Relaxed structures from a DFT study of gaseous POBr3; name: tribromooxophosphorus

They can include metastable forms and fragments. An ion may have rearranged or come apart. Learned potentials proposed many of the starting structures.

The neutral form of POBr3 (3 Br, 1 O and 1 P atoms, singlet), relaxed in ωB97X-D3(BJ):
5
pbc="F F F"
P -0.167 -0.1 -0.157
O -1.141 -0.679 -1.069
Br 1.83 0.083 -0.968
Br -0.637 1.903 0.512
Br 0.115 -1.206 1.681

The cation of POBr3 (3 Br, 1 O and 1 P atoms, charge +1, doublet), relaxed in ωB97X-D3(BJ):
5
pbc="F F F"
P 0.016 -0.097 -0.04
O -1.069 -0.617 -1.005
Br 1.899 0.178 -0.919
Br -1.04 1.732 0.23
Br 0.195 -1.196 1.735

The anion of POBr3 (3 Br, 1 O and 1 P atoms, charge -1, doublet), relaxed in ωB97X-D3(BJ):
5
pbc="F F F"
P -0.164 -0.071 -0.019
O -1.337 -0.709 -0.625
Br 1.504 0.165 -1.65
Br -0.765 2.188 0.647
Br 0.762 -1.573 1.648
